Relaxed structures from a DFT study of a Si vacancy near the interface of SiO2 on the polar faces of 4H-SiC (model 4)

They can include metastable forms and reference structures, such as a clean host or a free molecule. Learned potentials proposed many of the starting structures, and made any amorphous part.

A periodic cell (C92H8O62Si117, charge -2), relaxed in r2SCAN:
279
Lattice="11.0972 0 0 -0.4268 11.089 0 -0.2095 -0.4619 25.8273" pbc="T T T"
C 7.113 9.986 0.538
C 10.187 9.207 0.567
C 6.694 1.949 0.686
C 8.872 4.148 0.663
C 4.149 10.676 0.732
C 1.59 0.377 0.764
C 9.682 1.112 0.757
C 3.743 2.575 0.846
C 0.726 3.32 0.755
C 5.915 4.741 0.83
C 2.934 5.536 0.798
C -0.063 6.303 0.831
C 8.07 7.067 0.842
C 5.063 7.755 0.841
C 2.139 8.579 0.83
Si 6.3 0.171 1.229
Si 8.43 2.39 1.327
Si 1.672 6.792 1.346
Si 8.783 10.395 1.255
Si 3.31 0.836 1.395
Si 0.28 1.581 1.403
Si 2.453 3.816 1.381
Si 10.58 4.589 1.391
Si 7.628 5.344 1.403
Si 4.638 6.029 1.38
Si 9.784 7.586 1.429
Si 6.784 8.298 1.377
Si 0.718 9.731 1.409
Si 5.424 3.076 1.526
Si 3.825 8.984 1.539
C 6.36 0.185 3.155
C 8.434 2.419 3.228
C 1.693 6.777 3.241
C 3.314 0.822 3.281
C 0.257 1.536 3.288
C 2.465 3.802 3.278
C 10.607 4.578 3.273
C 7.656 5.37 3.288
C 4.679 6.057 3.278
C 9.868 7.668 3.342
C 6.851 8.38 3.265
C 0.666 9.646 3.329
C 5.454 3.098 3.36
C 3.813 8.998 3.365
Si 7.458 10.224 3.723
Si 1.567 0.311 3.895
Si 6.763 1.87 3.876
Si 3.737 2.567 3.916
Si 0.737 3.301 3.891
Si 8.913 4.106 3.891
Si 5.945 4.843 3.916
Si 2.947 5.548 3.875
Si -0.02 6.356 3.903
Si 8.117 7.138 3.887
Si 5.143 7.813 3.912
Si 2.028 8.487 3.927
Si 4.253 10.729 3.887
Si 9.573 1.065 3.961
C 10.714 8.761 4.154
C 10.237 9.231 5.626
C 7.241 10.019 5.729
C 1.656 0.369 5.778
C 9.764 1.155 5.834
C 6.79 1.855 5.78
C 3.783 2.584 5.795
C 0.798 3.327 5.778
C 8.917 4.079 5.785
C 5.945 4.819 5.796
C 2.954 5.551 5.767
C -0.034 6.269 5.783
C 8.08 7.049 5.775
C 5.109 7.775 5.791
C 2.123 8.511 5.797
C 4.249 10.74 5.777
Si 0.387 8.022 6.305
Si 8.523 8.793 6.325
Si 10.608 10.952 6.346
Si 8.068 0.619 6.417
Si 5.088 1.362 6.408
Si 2.072 2.096 6.399
Si 10.197 2.852 6.426
Si 7.221 3.579 6.41
Si 4.23 4.317 6.39
Si 1.241 5.052 6.386
Si 9.355 5.804 6.391
Si 6.379 6.55 6.403
Si 3.394 7.282 6.392
Si 5.553 9.511 6.375
Si 2.536 10.233 6.391
C -0.045 -0.124 8.268
C 8.063 0.626 8.324
C 5.089 1.357 8.314
C 2.085 2.109 8.293
C 10.203 2.844 8.335
C 7.225 3.575 8.319
C 4.237 4.309 8.279
C 1.247 5.051 8.279
C 9.349 5.794 8.293
C 6.361 6.536 8.299
C 3.386 7.269 8.289
C 0.393 8.012 8.275
C 8.512 8.766 8.259
C 5.524 9.499 8.303
C 2.532 10.239 8.292
Si 1.667 0.381 8.883
Si 9.772 1.101 8.927
Si 6.794 1.854 8.943
Si 3.802 2.589 8.894
Si 0.811 3.345 8.926
Si 8.934 4.077 8.941
Si 5.936 4.806 8.908
Si 2.956 5.537 8.882
Si -0.032 6.289 8.879
Si 8.069 7.037 8.88
Si 5.084 7.776 8.912
Si 2.096 8.503 8.883
Si 10.212 9.247 8.882
Si 7.235 9.987 8.92
Si 4.236 10.716 8.929
C 1.673 0.398 10.767
C 6.794 1.853 10.848
C 3.806 2.585 10.774
C 0.809 3.348 10.831
C 5.926 4.796 10.802
C 2.956 5.521 10.759
C -0.035 6.276 10.77
C 8.055 7.027 10.765
C 5.076 7.773 10.821
C 2.101 8.503 10.778
C 10.203 9.261 10.781
C 7.228 9.985 10.842
C 4.229 10.713 10.85
C 9.766 1.098 10.852
C 8.936 4.075 10.855
Si 9.779 7.52 11.333
Si 3.379 0.887 11.427
Si 0.383 1.612 11.417
Si 5.484 3.068 11.442
Si 2.539 3.795 11.419
Si 7.627 5.301 11.417
Si 4.642 6.036 11.396
Si 1.682 6.758 11.356
Si 6.793 8.26 11.431
Si 0.827 9.76 11.36
Si 6.37 0.124 11.474
Si 8.501 2.351 11.488
Si 10.643 4.592 11.496
Si 3.778 8.982 11.477
Si 8.931 10.451 11.51
C 1.715 6.703 13.206
C 9.768 7.515 13.159
C 0.864 9.807 13.212
C 0.365 1.616 13.283
C 2.649 3.674 13.328
C 7.586 5.282 13.308
C 4.619 6.034 13.274
C 6.796 8.248 13.333
C 6.362 0.125 13.38
C 3.412 1.038 13.351
C 8.479 2.361 13.419
C 5.328 3.018 13.365
C 10.667 4.612 13.519
C 3.755 8.981 13.467
C 8.931 10.419 13.563
C 3.792 2.581 13.79
Si 8.117 7.02 13.829
Si 1.683 0.425 13.874
Si 5.831 4.777 13.896
Si 2.95 5.468 13.876
Si 0.021 6.483 13.946
Si 5.105 7.711 13.935
Si 1.921 8.433 13.937
Si 10.365 9.111 13.949
Si 9.792 1.112 14.009
Si 6.744 1.861 13.998
Si 0.877 3.289 13.975
Si 8.878 4.114 14.023
Si 4.198 10.768 13.961
Si 7.143 9.942 14.069
H 3.779 2.59 14.884
C 0.399 8.02 15.166
O 8.44 6.975 15.449
O 1.51 0.45 15.53
O 5.66 4.885 15.531
O 2.826 5.439 15.514
O 10.063 1.218 15.648
O 6.921 1.902 15.634
O 0.9 3.023 15.627
O 5.374 7.489 15.557
O 4.23 10.715 15.608
O 8.604 4.337 15.653
O 6.733 9.858 15.698
Si 0.478 1.539 16.185
H 0.402 8.074 16.248
Si 8.456 5.732 16.493
Si 5.61 6.19 16.51
Si 5.408 10.213 16.606
Si 2.895 5.489 17.12
Si 6.706 1.831 17.224
O 7.044 6.006 17.305
O 9.783 5.718 17.407
O 1.442 6.1 17.536
O 4.309 6.246 17.486
O 6.224 0.343 17.586
O 5.501 2.847 17.563
O 4.76 9.188 17.71
O 0.563 1.444 17.778
O 3.174 4.095 17.899
O 8.011 2.021 18.179
Si -0.025 6.179 18.245
Si 4.448 3.407 18.646
O -0.374 7.721 18.617
O 10.498 10.344 19.134
Si 0.23 0.837 19.234
Si 4.572 9.56 19.291
O 3.977 -0.297 19.549
O 3.73 2.243 19.457
O 0.062 5.178 19.536
Si -0.03 8.918 19.649
Si 8.465 1.941 19.75
O 5.374 4.287 19.665
O 10.083 1.712 19.819
O 1.577 8.964 19.755
O 6.043 9.824 19.844
O 1.583 0.893 20.128
Si 3.204 0.949 20.223
O 2.25 6.417 20.231
O 4.017 8.316 20.18
O 7.914 3.36 20.353
O 7.835 0.739 20.647
Si 2.518 7.973 20.628
Si 6.434 3.866 20.838
Si 1.079 5.405 20.761
O 8.296 9.359 21.017
Si 7.006 10.306 21.02
O 10.566 8.481 21.124
O 1.787 4.107 21.423
O 5.81 2.561 21.551
O 8.517 6.785 21.709
O 3.624 1.115 21.785
O 6.541 5.117 21.843
Si 9.14 8.274 21.852
O 0.362 6.144 22.005
O 2.114 8.164 22.195
Si 4.591 2.179 22.523
O 6.319 10.026 22.453
Si 7.438 6.121 22.738
O 3.847 3.568 22.893
Si 2.445 4.33 22.917
Si 1.34 6.987 23.028
O 2.555 5.913 23.311
O 6.515 7.372 23.294
O 9.152 8.522 23.456
Si 6.058 8.93 23.638
O 5.221 1.58 23.887
O 8.197 5.221 23.888
O 4.455 8.991 23.872
O 7.661 2.599 24.049
O 10.134 3.376 24.11
O 1.553 3.787 24.112
O -0.032 9.999 24.078
O 2.896 -0.298 24.175
O 0.817 1.378 24.157
O 0.282 7.409 24.161
Si 8.644 3.789 24.609
Si 10.354 8.64 24.566
Si 1.388 -0.017 24.739
Si 0.433 2.833 24.745
Si 6.283 2.318 24.88
O 6.829 9.522 24.907
Si 3.378 9.639 24.893
O 5.75 3.878 25.226
O 2.342 8.374 25.244
H 9.485 0.669 25.483
H 2.769 5.075 25.536
H 3.598 2.12 25.58
H -0.314 5.847 25.564
H 7.918 6.611 25.578
H 4.798 7.308 25.575

A periodic cell (C92H8O62Si117, charge +1, net moment 1 μB), relaxed in r2SCAN:
279
Lattice="11.0972 0 0 -0.4268 11.089 0 -0.2095 -0.4619 25.8273" pbc="T T T"
C 8.879 4.077 0.642
C 10.208 9.144 0.621
C 6.712 1.885 0.687
C 0.757 3.296 0.71
C 7.191 9.935 0.719
C 1.632 0.35 0.753
C 9.741 1.063 0.763
C 3.758 2.546 0.83
C 5.908 4.684 0.801
C 2.934 5.517 0.773
C -0.05 6.233 0.783
C 8.041 6.989 0.826
C 5.064 7.718 0.832
C 2.163 8.554 0.815
C 4.182 10.649 0.767
Si 6.325 0.124 1.268
Si 8.45 2.326 1.3
Si 2.472 3.796 1.348
Si 10.585 4.517 1.33
Si 1.675 6.775 1.299
Si 9.763 7.45 1.335
Si 8.958 10.396 1.344
Si 3.343 0.816 1.393
Si 0.352 1.583 1.363
Si 7.615 5.25 1.361
Si 4.636 5.984 1.351
Si 6.764 8.216 1.381
Si 0.755 9.723 1.397
Si 5.439 3.024 1.51
Si 3.834 8.956 1.527
C 6.399 0.093 3.204
C 0.373 1.607 3.25
C 8.477 2.312 3.215
C 10.583 4.534 3.222
C 7.62 5.25 3.249
C 1.615 6.805 3.21
C 3.361 0.826 3.278
C 5.478 3.036 3.345
C 2.489 3.811 3.251
C 4.645 6.011 3.256
C 6.809 8.238 3.263
C 0.613 9.731 3.338
C 9.086 10.357 3.309
C 3.781 8.981 3.358
Si -0.07 6.241 3.823
Si 1.637 0.375 3.9
Si 9.78 1.095 3.873
Si 6.789 1.811 3.892
Si 3.759 2.563 3.915
Si 0.791 3.322 3.878
Si 8.899 4.02 3.879
Si 5.905 4.776 3.912
Si 2.918 5.538 3.865
Si 8.013 6.955 3.87
Si 5.072 7.733 3.921
Si 2.016 8.513 3.911
Si 7.275 9.959 3.881
Si 4.249 10.713 3.905
C 10.295 9.639 4.029
C 10.209 9.32 5.567
C 2.929 5.557 5.743
C -0.083 6.316 5.697
C 8.088 7.032 5.726
C 1.66 0.392 5.772
C 9.759 1.125 5.756
C 6.785 1.841 5.775
C 3.782 2.589 5.784
C 0.788 3.34 5.755
C 8.906 4.06 5.758
C 5.931 4.806 5.777
C 5.082 7.761 5.782
C 2.079 8.514 5.77
C 7.208 9.992 5.754
C 4.235 10.729 5.779
Si 0.354 8.055 6.328
Si 8.515 8.783 6.327
Si -0.049 -0.087 6.385
Si 8.064 0.622 6.413
Si 5.077 1.36 6.42
Si 2.076 2.117 6.408
Si 10.186 2.839 6.409
Si 7.207 3.566 6.414
Si 4.212 4.318 6.393
Si 1.222 5.066 6.363
Si 9.336 5.785 6.381
Si 6.35 6.532 6.399
Si 3.361 7.277 6.395
Si 5.509 9.495 6.412
Si 2.518 10.247 6.4
C 1.22 5.071 8.245
C 0.355 8.037 8.235
C 8.5 8.766 8.234
C -0.052 -0.099 8.273
C 8.06 0.625 8.303
C 5.078 1.361 8.308
C 2.078 2.125 8.285
C 10.189 2.839 8.303
C 7.212 3.575 8.304
C 4.22 4.319 8.267
C 9.334 5.793 8.262
C 6.351 6.539 8.277
C 3.364 7.279 8.273
C 5.508 9.499 8.304
C 2.519 10.247 8.283
Si 1.663 0.399 8.898
Si 9.76 1.112 8.944
Si 6.784 1.855 8.949
Si 3.793 2.598 8.906
Si 0.795 3.355 8.92
Si 8.92 4.074 8.938
Si 5.923 4.807 8.911
Si 2.937 5.546 8.881
Si -0.057 6.297 8.873
Si 8.057 7.036 8.878
Si 5.068 7.777 8.92
Si 2.081 8.517 8.883
Si 10.188 9.272 8.89
Si 7.222 9.991 8.928
Si 4.222 10.724 8.945
C 2.94 5.528 10.743
C -0.048 6.29 10.745
C 8.044 7.033 10.746
C 1.668 0.409 10.763
C 9.754 1.108 10.846
C 6.786 1.857 10.84
C 3.798 2.591 10.771
C 0.797 3.36 10.811
C 8.927 4.082 10.837
C 5.915 4.802 10.789
C 5.062 7.776 10.809
C 2.082 8.509 10.76
C 10.191 9.273 10.765
C 7.218 9.992 10.83
C 4.219 10.718 10.845
Si 9.766 7.53 11.327
Si 3.374 0.894 11.441
Si 0.373 1.624 11.417
Si 5.477 3.074 11.45
Si 2.528 3.803 11.42
Si 7.617 5.306 11.414
Si 4.629 6.04 11.397
Si 1.67 6.765 11.353
Si 6.781 8.266 11.43
Si 0.815 9.771 11.36
Si 6.36 0.131 11.485
Si 8.49 2.361 11.496
Si 10.632 4.602 11.495
Si 3.764 8.988 11.48
Si 8.921 10.461 11.518
C 9.759 7.524 13.143
C 1.705 6.709 13.194
C 0.856 9.816 13.2
C 0.358 1.627 13.272
C 2.64 3.682 13.32
C 7.578 5.291 13.295
C 4.609 6.041 13.266
C 6.787 8.257 13.32
C 6.357 0.133 13.384
C 3.41 1.042 13.358
C 8.471 2.373 13.416
C 5.323 3.026 13.366
C 10.659 4.622 13.501
C 3.743 8.987 13.454
C 8.927 10.429 13.545
C 3.786 2.59 13.788
Si 8.108 7.029 13.824
Si 1.675 0.434 13.875
Si 5.823 4.788 13.899
Si 2.941 5.475 13.881
Si 0.011 6.493 13.939
Si 5.096 7.719 13.934
Si 1.91 8.439 13.932
Si 10.358 9.119 13.943
Si 9.787 1.123 14.008
Si 6.74 1.873 14.018
Si 0.868 3.298 13.973
Si 8.872 4.128 14.025
Si 4.197 10.765 13.982
Si 7.143 9.949 14.071
H 3.769 2.606 14.881
C 0.39 8.027 15.154
O 8.437 6.991 15.435
O 1.499 0.456 15.521
O 5.656 4.907 15.527
O 2.816 5.446 15.512
O 5.366 7.51 15.55
O 10.057 1.225 15.64
O 6.928 1.926 15.648
O 0.889 3.03 15.617
O 8.607 4.361 15.647
O 4.251 10.667 15.625
O 6.766 9.865 15.697
Si 0.471 1.547 16.186
H 0.39 8.083 16.236
Si 8.456 5.756 16.494
Si 5.607 6.213 16.513
Si 5.45 10.207 16.627
Si 2.893 5.503 17.125
Si 6.715 1.851 17.248
O 7.043 6.03 17.299
O 9.784 5.754 17.401
O 1.443 6.116 17.538
O 4.303 6.269 17.479
O 6.246 0.356 17.587
O 5.506 2.865 17.58
O 0.565 1.449 17.772
O 4.881 9.182 17.775
O 3.182 4.115 17.91
O 8.002 2.034 18.231
Si -0.025 6.216 18.24
O -0.355 7.766 18.598
Si 4.456 3.432 18.662
Si 0.23 0.875 19.241
O 10.478 10.382 19.172
Si 4.57 9.612 19.323
O 3.917 -0.275 19.438
O 3.745 2.283 19.501
O 0.046 5.231 19.548
Si -0.033 8.953 19.647
O 5.385 4.308 19.69
O 10.113 1.788 19.822
Si 8.493 1.97 19.792
O 1.567 9.013 19.802
O 5.932 10.004 20.05
O 1.579 0.936 20.135
Si 3.198 0.956 20.188
O 4.014 8.363 20.206
O 2.244 6.462 20.25
O 7.919 3.378 20.408
Si 2.518 8.015 20.646
O 7.962 0.752 20.744
Si 1.079 5.437 20.756
Si 6.431 3.875 20.864
O 8.23 9.255 20.981
O 10.561 8.476 21.118
Si 7.056 10.345 21.114
O 1.806 4.134 21.4
O 5.811 2.565 21.584
O 8.555 6.723 21.74
O 3.649 1.045 21.758
Si 9.139 8.232 21.82
O 6.519 5.113 21.905
O 0.38 6.146 22.039
O 2.136 8.182 22.236
Si 4.577 2.129 22.505
O 6.553 10.079 22.646
Si 7.467 6.088 22.765
O 3.804 3.489 22.933
Si 2.451 4.332 22.891
Si 1.379 6.979 23.035
O 2.599 5.909 23.322
O 6.63 7.369 23.408
O 9.186 8.499 23.442
Si 6.26 8.943 23.767
O 5.201 1.51 23.882
O 8.217 5.162 23.919
O 7.654 2.519 24.047
O 4.651 9.024 24.007
O 0.926 1.362 24.137
O 10.123 3.258 24.093
O 1.504 3.845 24.084
O -0.026 9.988 24.139
O 2.958 -0.347 24.172
O 0.333 7.395 24.212
Si 10.374 8.602 24.544
Si 8.645 3.707 24.57
Si 1.454 -0.044 24.718
Si 0.463 2.805 24.686
Si 6.268 2.243 24.852
Si 3.459 9.626 24.903
O 7.083 9.445 25.09
O 5.732 3.803 25.215
O 2.401 8.366 25.251
H 9.53 0.567 25.49
H 2.753 5.07 25.509
H -0.308 5.8 25.514
H 3.613 2.088 25.563
H 7.867 6.548 25.558
H 4.796 7.279 25.566

A periodic cell (C92H8O62Si117, charge +2), relaxed in r2SCAN:
279
Lattice="11.0972 0 0 -0.4268 11.089 0 -0.2095 -0.4619 25.8273" pbc="T T T"
C 10.178 9.238 0.573
C 9.71 1.156 0.726
C 6.692 1.942 0.678
C 0.739 3.345 0.728
C 8.874 4.149 0.651
C 7.115 9.98 0.669
C 1.605 0.378 0.759
C 3.746 2.577 0.832
C 5.917 4.738 0.811
C 2.935 5.544 0.782
C -0.061 6.317 0.818
C 5.056 7.751 0.83
C 2.151 8.581 0.808
C 4.152 10.683 0.753
C 8.075 7.067 0.858
Si 8.872 10.488 1.136
Si 6.277 0.189 1.238
Si 0.333 1.623 1.349
Si 8.417 2.412 1.286
Si 10.577 4.592 1.348
Si 1.679 6.795 1.316
Si 3.317 0.845 1.387
Si 2.463 3.826 1.352
Si 7.627 5.33 1.383
Si 4.636 6.018 1.357
Si 9.794 7.587 1.393
Si 6.758 8.253 1.375
Si 0.739 9.732 1.367
Si 5.425 3.076 1.507
Si 3.826 8.988 1.514
C 6.327 0.168 3.18
C 0.318 1.573 3.237
C 8.438 2.381 3.201
C 10.591 4.585 3.245
C 1.679 6.784 3.233
C 3.305 0.822 3.274
C 5.458 3.081 3.344
C 2.477 3.809 3.255
C 7.651 5.348 3.273
C 4.667 6.036 3.261
C 9.866 7.749 3.349
C 6.809 8.308 3.259
C 0.587 9.63 3.338
C 3.797 9 3.351
Si 7.149 10.044 3.843
Si 1.589 0.334 3.91
Si 9.7 1.176 3.854
Si 6.752 1.866 3.892
Si 3.74 2.57 3.918
Si 0.775 3.332 3.882
Si 8.9 4.093 3.89
Si 5.933 4.822 3.918
Si 2.95 5.532 3.875
Si -0.002 6.284 3.89
Si 8.094 7.085 3.916
Si 5.089 7.756 3.922
Si 2.095 8.46 3.923
Si 4.207 10.736 3.907
C 10.505 8.943 4.035
C 10.24 9.199 5.513
C 9.749 1.074 5.72
C 7.242 9.996 5.716
C 1.664 0.363 5.765
C 6.784 1.84 5.77
C 3.781 2.573 5.783
C 0.792 3.31 5.753
C 8.913 4.048 5.763
C 5.936 4.8 5.784
C 2.944 5.537 5.753
C -0.039 6.268 5.754
C 8.066 7.01 5.77
C 5.095 7.756 5.782
C 2.098 8.492 5.777
C 4.24 10.724 5.775
Si 8.511 8.731 6.331
Si -0.462 10.942 6.333
Si 8.056 0.616 6.414
Si 5.078 1.354 6.426
Si 2.079 2.094 6.41
Si 10.193 2.822 6.403
Si 7.21 3.563 6.423
Si 4.224 4.301 6.402
Si 1.242 5.029 6.394
Si 9.346 5.77 6.403
Si 6.357 6.517 6.423
Si 3.386 7.252 6.41
Si 0.416 7.967 6.394
Si 5.514 9.483 6.407
Si 2.53 10.225 6.409
C -0.053 -0.142 8.229
C 8.506 8.75 8.229
C 8.062 0.608 8.293
C 5.084 1.344 8.307
C 2.082 2.096 8.281
C 10.194 2.808 8.293
C 7.217 3.559 8.307
C 4.228 4.296 8.272
C 1.235 5.037 8.265
C 9.342 5.771 8.277
C 6.35 6.519 8.292
C 3.375 7.258 8.282
C 0.372 8.008 8.265
C 5.521 9.484 8.295
C 2.528 10.224 8.282
Si 1.664 0.371 8.89
Si 9.765 1.082 8.934
Si 3.797 2.577 8.911
Si 0.803 3.325 8.929
Si 8.925 4.05 8.945
Si 5.927 4.788 8.924
Si 2.948 5.52 8.897
Si -0.047 6.26 8.896
Si 8.059 7.014 8.889
Si 5.077 7.758 8.932
Si 2.1 8.497 8.903
Si 10.192 9.247 8.896
Si 7.229 9.975 8.931
Si 4.232 10.708 8.948
Si 6.787 1.84 8.953
C 1.667 0.385 10.753
C 9.761 1.083 10.834
C 6.791 1.838 10.838
C 3.801 2.571 10.771
C 0.801 3.335 10.813
C 8.934 4.059 10.838
C 5.92 4.781 10.796
C 2.949 5.509 10.752
C -0.04 6.267 10.757
C 8.05 7.015 10.751
C 5.068 7.761 10.814
C 2.091 8.49 10.769
C 10.195 9.252 10.764
C 7.224 9.973 10.828
C 4.224 10.698 10.843
Si 9.772 7.509 11.334
Si 3.375 0.874 11.438
Si 0.376 1.601 11.418
Si 2.533 3.782 11.426
Si 7.622 5.285 11.421
Si 4.636 6.022 11.408
Si 1.677 6.744 11.365
Si 6.787 8.248 11.437
Si 0.82 9.75 11.365
Si 6.365 0.113 11.487
Si 8.496 2.338 11.496
Si 5.48 3.054 11.454
Si 10.637 4.578 11.505
Si 3.772 8.971 11.492
Si 8.925 10.441 11.523
C 9.764 7.507 13.147
C 1.71 6.692 13.2
C 0.86 9.798 13.202
C 0.361 1.607 13.269
C 2.645 3.664 13.322
C 7.583 5.272 13.297
C 4.613 6.025 13.272
C 6.791 8.24 13.322
C 6.361 0.116 13.381
C 3.411 1.024 13.352
C 8.476 2.352 13.413
C 5.325 3.008 13.365
C 10.664 4.603 13.502
C 3.749 8.972 13.46
C 8.93 10.411 13.544
C 3.788 2.571 13.786
Si 8.112 7.011 13.83
Si 1.678 0.417 13.878
Si 5.827 4.77 13.905
Si 2.945 5.458 13.888
Si 0.015 6.476 13.945
Si 5.101 7.702 13.942
Si 1.914 8.423 13.939
Si 10.362 9.102 13.948
Si 9.791 1.104 14.011
Si 6.742 1.856 14.017
Si 0.873 3.28 13.974
Si 8.876 4.108 14.029
Si 4.2 10.752 13.982
Si 7.145 9.932 14.074
H 3.772 2.582 14.879
C 0.393 8.012 15.158
O 8.44 6.973 15.438
O 1.502 0.441 15.522
O 5.657 4.888 15.531
O 2.812 5.435 15.516
O 10.062 1.209 15.64
O 6.925 1.918 15.643
O 0.893 3.014 15.614
O 8.611 4.343 15.648
O 5.375 7.492 15.554
O 4.252 10.674 15.622
O 6.759 9.851 15.695
Si 0.476 1.533 16.189
H 0.395 8.069 16.24
Si 8.459 5.738 16.498
Si 5.61 6.194 16.519
Si 5.446 10.204 16.627
Si 2.89 5.498 17.129
Si 6.71 1.848 17.243
O 7.046 6.01 17.302
O 9.79 5.74 17.398
O 1.444 6.118 17.546
O 4.304 6.257 17.481
O 6.259 0.348 17.585
O 5.49 2.848 17.575
O 0.573 1.449 17.774
O 4.849 9.187 17.765
O 3.172 4.107 17.91
O 7.999 2.055 18.217
Si -0.028 6.215 18.241
O -0.368 7.766 18.593
Si 4.449 3.43 18.658
Si 0.227 0.879 19.241
O 10.475 10.388 19.163
Si 4.555 9.616 19.315
O 3.913 -0.265 19.458
O 3.738 2.295 19.517
O 0.037 5.238 19.555
Si -0.038 8.958 19.633
O 5.385 4.315 19.673
O 10.108 1.793 19.816
Si 8.491 1.993 19.776
O 1.563 9.012 19.785
O 5.935 9.998 20.011
O 1.57 0.94 20.148
Si 3.188 0.968 20.2
O 4.008 8.37 20.211
O 2.236 6.466 20.269
O 7.924 3.402 20.396
Si 2.509 8.024 20.643
O 7.936 0.781 20.723
Si 6.433 3.893 20.846
Si 1.062 5.447 20.766
O 8.232 9.297 20.963
O 10.556 8.49 21.11
Si 7.042 10.37 21.077
O 1.781 4.147 21.424
O 5.819 2.584 21.578
O 8.535 6.76 21.728
O 3.639 1.074 21.773
Si 9.126 8.264 21.796
O 6.515 5.13 21.893
O 0.359 6.163 22.047
O 2.119 8.207 22.233
Si 4.576 2.168 22.493
O 6.516 10.103 22.605
Si 7.446 6.121 22.746
O 3.82 3.539 22.918
Si 2.455 4.362 22.897
Si 1.36 7.005 23.028
O 2.579 5.94 23.333
O 6.596 7.398 23.385
O 9.158 8.547 23.422
Si 6.213 8.967 23.713
O 5.196 1.564 23.884
O 8.198 5.223 23.923
O 4.611 9.052 23.982
O 7.663 2.573 24.061
O 10.128 3.347 24.107
O 1.544 3.855 24.116
O -0.033 10.033 24.095
O 2.936 -0.301 24.177
O 0.878 1.401 24.165
O 0.313 7.439 24.206
Si 10.36 8.654 24.497
Si 8.64 3.78 24.573
Si 1.429 -0.005 24.707
Si 0.456 2.862 24.699
Si 6.262 2.307 24.841
Si 3.432 9.655 24.886
O 7.018 9.497 25.05
O 5.741 3.866 25.223
O 2.393 8.382 25.246
H 9.514 0.695 25.449
H 2.759 5.092 25.517
H -0.313 5.874 25.55
H 3.605 2.113 25.565
H 7.924 6.61 25.591
H 4.793 7.303 25.563
